Relaxed structures: Cs2PbCl2Br2

In Cs2PbCl2Br2, a fraction x of the Br atoms was replaced by I. Every composition used one cell of 14 atoms with 4 of these sites, and the atoms and the lattice relaxed.

Cs2PbCl2Br2 (I4/mmm), relaxed in HSE06 (VASP):
{"group": "I4/mmm", "cell": {"a": 5.68, "c": 18.288}, "sites": [["Br", "4e", 0, 0, 0.1647], ["Cl", "4c", 0, 0.5, 0], ["Cs", "4e", 0, 0, 0.3619], ["Pb", "2a", 0, 0, 0]]}

Cs2PbCl2Br2 (I4/mmm), relaxed in PBEsol (Quantum ESPRESSO):
{"group": "I4/mmm", "cell": {"a": 5.592, "c": 17.846}, "sites": [["Br", "4e", 0, 0, 0.1666], ["Cl", "4c", 0, 0.5, 0], ["Cs", "4e", 0, 0, 0.3636], ["Pb", "2a", 0, 0, 0]]}

Cs2PbCl2Br2 (started in I4/mmm), relaxed in BEEF-vdW (VASP):
{"group": "Fmmm", "cell": {"a": 8.14, "b": 8.141, "c": 18.649}, "sites": [["Br", "8i", 0, 0, 0.1649], ["Cl", "8e", 0.25, 0.25, 0], ["Cs", "8i", 0, 0, 0.3612], ["Pb", "4a", 0, 0, 0]]}

Cs2PbCl2Br2 (I4/mmm), relaxed in optB88-vdW (SIESTA):
{"group": "I4/mmm", "cell": {"a": 5.579, "c": 17.832}, "sites": [["Br", "4e", 0, 0, 0.1688], ["Cl", "4c", 0, 0.5, 0], ["Cs", "4e", 0, 0, 0.363], ["Pb", "2a", 0, 0, 0]]}

Cs4Pb2Cl4IBr3 (Amm2), relaxed in PBEsol (Quantum ESPRESSO):
{"group": "Amm2", "cell": {"a": 7.92, "b": 7.92, "c": 18.112}, "sites": [["Br", "2a", 0, 0, 0.1679], ["Br", "2b", 0.5, 0, 0.3357], ["Br", "2b", 0.5, 0, 0.6647], ["Cl", "8f", 0.2505, 0.2492, 0.0009], ["Cs", "2a", 0, 0, 0.3638], ["Cs", "2a", 0, 0, 0.6272], ["Cs", "2b", 0.5, 0, 0.139], ["Cs", "2b", 0.5, 0, 0.8628], ["I", "2a", 0, 0, 0.8294], ["Pb", "2a", 0, 0, 0.0052], ["Pb", "2b", 0.5, 0, 0.5006]]}

Cs4Pb2Cl4IBr3 (Amm2), relaxed in BEEF-vdW (VASP):
{"group": "Amm2", "cell": {"a": 8.16, "b": 8.162, "c": 18.931}, "sites": [["Br", "2a", 0, 0, 0.8346], ["Br", "2b", 0.5, 0, 0.337], ["Br", "2b", 0.5, 0, 0.6627], ["Cl", "8f", 0.2505, 0.2492, 0.9989], ["Cs", "2a", 0, 0, 0.3704], ["Cs", "2a", 0, 0, 0.6383], ["Cs", "2b", 0.5, 0, 0.1388], ["Cs", "2b", 0.5, 0, 0.8589], ["I", "2a", 0, 0, 0.1696], ["Pb", "2a", 0, 0, 0.9952], ["Pb", "2b", 0.5, 0, 0.4992]]}

Cs4Pb2Cl4IBr3 (Amm2), relaxed in optB88-vdW (SIESTA):
{"group": "Amm2", "cell": {"a": 7.909, "b": 7.91, "c": 18.058}, "sites": [["Br", "2a", 0, 0, 0.8288], ["Br", "2b", 0.5, 0, 0.3324], ["Br", "2b", 0.5, 0, 0.6666], ["Cl", "8f", 0.2515, 0.2483, 0], ["Cs", "2a", 0, 0, 0.373], ["Cs", "2a", 0, 0, 0.6356], ["Cs", "2b", 0.5, 0, 0.1374], ["Cs", "2b", 0.5, 0, 0.8602], ["I", "2a", 0, 0, 0.1727], ["Pb", "2a", 0, 0, 0.9941], ["Pb", "2b", 0.5, 0, 0.4993]]}

Cs2PbCl2IBr (Fmm2), relaxed in HSE06 (VASP):
{"group": "Fmm2", "cell": {"a": 8.067, "b": 8.069, "c": 18.882}, "sites": [["Br", "4a", 0, 0, 0.8373], ["Cl", "8b", 0.25, 0.25, 0.4966], ["Cs", "4a", 0, 0, 0.3687], ["Cs", "4a", 0, 0, 0.639], ["I", "4a", 0, 0, 0.1674], ["Pb", "4a", 0, 0, 0.9943]]}

Cs2PbCl2IBr (started in Fmm2), relaxed in PBEsol (Quantum ESPRESSO):
{"group": "I4mm", "cell": {"a": 5.611, "c": 18.374}, "sites": [["Br", "2a", 0, 0, 0.1658], ["Cl", "4b", 0, 0.5, 0.0023], ["Cs", "2a", 0, 0, 0.3629], ["Cs", "2a", 0, 0, 0.6296], ["I", "2a", 0, 0, 0.8313], ["Pb", "2a", 0, 0, 0.0058]]}

Cs2PbCl2IBr (started in Fmm2), relaxed in r2SCAN (VASP):
{"group": "I4mm", "cell": {"a": 5.677, "c": 18.709}, "sites": [["Br", "2a", 0, 0, 0.1643], ["Cl", "4b", 0, 0.5, 0.0025], ["Cs", "2a", 0, 0, 0.3634], ["Cs", "2a", 0, 0, 0.6299], ["I", "2a", 0, 0, 0.8317], ["Pb", "2a", 0, 0, 0.0057]]}

Cs2PbCl2IBr (Fmm2), relaxed in BEEF-vdW (VASP):
{"group": "Fmm2", "cell": {"a": 8.182, "b": 8.184, "c": 19.214}, "sites": [["Br", "4a", 0, 0, 0.8368], ["Cl", "8b", 0.25, 0.25, 0.4975], ["Cs", "4a", 0, 0, 0.3679], ["Cs", "4a", 0, 0, 0.6381], ["I", "4a", 0, 0, 0.1677], ["Pb", "4a", 0, 0, 0.9945]]}

Cs2PbCl2IBr (Fmm2), relaxed in optB88-vdW (SIESTA):
{"group": "Fmm2", "cell": {"a": 7.928, "b": 7.929, "c": 18.273}, "sites": [["Br", "4a", 0, 0, 0.1699], ["Cl", "8b", 0.25, 0.25, 0.0006], ["Cs", "4a", 0, 0, 0.3639], ["Cs", "4a", 0, 0, 0.6295], ["I", "4a", 0, 0, 0.8291], ["Pb", "4a", 0, 0, 0.0064]]}

Cs4Pb2Cl4I3Br (Amm2), relaxed in PBEsol (Quantum ESPRESSO):
{"group": "Amm2", "cell": {"a": 7.943, "b": 7.942, "c": 18.612}, "sites": [["Br", "2a", 0, 0, 0.163], ["Cl", "8f", 0.2501, 0.2499, 0.5014], ["Cs", "2a", 0, 0, 0.36], ["Cs", "2a", 0, 0, 0.63], ["Cs", "2b", 0.5, 0, 0.1296], ["Cs", "2b", 0.5, 0, 0.8726], ["I", "2a", 0, 0, 0.8322], ["I", "2b", 0.5, 0, 0.3304], ["I", "2b", 0.5, 0, 0.6709], ["Pb", "2a", 0, 0, 0.0046], ["Pb", "2b", 0.5, 0, 0.5011]]}

Cs4Pb2Cl4I3Br (Amm2), relaxed in r2SCAN (VASP):
{"group": "Amm2", "cell": {"a": 8.042, "b": 8.042, "c": 18.952}, "sites": [["Br", "2a", 0, 0, 0.1616], ["Cl", "8f", 0.2498, 0.2496, 0.5014], ["Cs", "2a", 0, 0, 0.3611], ["Cs", "2a", 0, 0, 0.6301], ["Cs", "2b", 0.5, 0, 0.1298], ["Cs", "2b", 0.5, 0, 0.8725], ["I", "2a", 0, 0, 0.8326], ["I", "2b", 0.5, 0, 0.3312], ["I", "2b", 0.5, 0, 0.6699], ["Pb", "2a", 0, 0, 0.0045], ["Pb", "2b", 0.5, 0, 0.5011]]}

Cs4Pb2Cl4I3Br (Amm2), relaxed in BEEF-vdW (VASP):
{"group": "Amm2", "cell": {"a": 8.2, "b": 8.199, "c": 19.471}, "sites": [["Br", "2a", 0, 0, 0.1607], ["Cl", "8f", 0.2498, 0.2496, 0.5013], ["Cs", "2a", 0, 0, 0.3599], ["Cs", "2a", 0, 0, 0.6321], ["Cs", "2b", 0.5, 0, 0.1318], ["Cs", "2b", 0.5, 0, 0.8706], ["I", "2a", 0, 0, 0.8336], ["I", "2b", 0.5, 0, 0.3321], ["I", "2b", 0.5, 0, 0.6686], ["Pb", "2a", 0, 0, 0.0044], ["Pb", "2b", 0.5, 0, 0.501]]}

Cs4Pb2Cl4I3Br (Amm2), relaxed in optB88-vdW (SIESTA):
{"group": "Amm2", "cell": {"a": 7.945, "b": 7.945, "c": 18.499}, "sites": [["Br", "2a", 0, 0, 0.1673], ["Cl", "8f", 0.2489, 0.2489, 0.5005], ["Cs", "2a", 0, 0, 0.3611], ["Cs", "2a", 0, 0, 0.6296], ["Cs", "2b", 0.5, 0, 0.1286], ["Cs", "2b", 0.5, 0, 0.874], ["I", "2a", 0, 0, 0.8299], ["I", "2b", 0.5, 0, 0.3272], ["I", "2b", 0.5, 0, 0.674], ["Pb", "2a", 0, 0, 0.0053], ["Pb", "2b", 0.5, 0, 0.501]]}

Cs2PbCl2I2 (I4/mmm), relaxed in HSE06 (VASP):
{"group": "I4/mmm", "cell": {"a": 5.722, "c": 19.38}, "sites": [["Cl", "4c", 0, 0.5, 0], ["Cs", "4e", 0, 0, 0.3683], ["I", "4e", 0, 0, 0.1661], ["Pb", "2a", 0, 0, 0]]}

Cs2PbCl2I2 (I4/mmm), relaxed in PBEsol (Quantum ESPRESSO):
{"group": "I4/mmm", "cell": {"a": 5.622, "c": 18.835}, "sites": [["Cl", "4c", 0, 0.5, 0], ["Cs", "4e", 0, 0, 0.37], ["I", "4e", 0, 0, 0.1685], ["Pb", "2a", 0, 0, 0]]}

Cs2PbCl2I2 (I4/mmm), relaxed in BEEF-vdW (VASP):
{"group": "I4/mmm", "cell": {"a": 5.81, "c": 19.716}, "sites": [["Cl", "4c", 0, 0.5, 0], ["Cs", "4e", 0, 0, 0.3684], ["I", "4e", 0, 0, 0.1665], ["Pb", "2a", 0, 0, 0]]}

Cs2PbCl2I2 (I4/mmm), relaxed in optB88-vdW (SIESTA):
{"group": "I4/mmm", "cell": {"a": 5.628, "c": 18.708}, "sites": [["Cl", "4c", 0, 0.5, 0], ["Cs", "4e", 0, 0, 0.3715], ["I", "4e", 0, 0, 0.1719], ["Pb", "2a", 0, 0, 0]]}
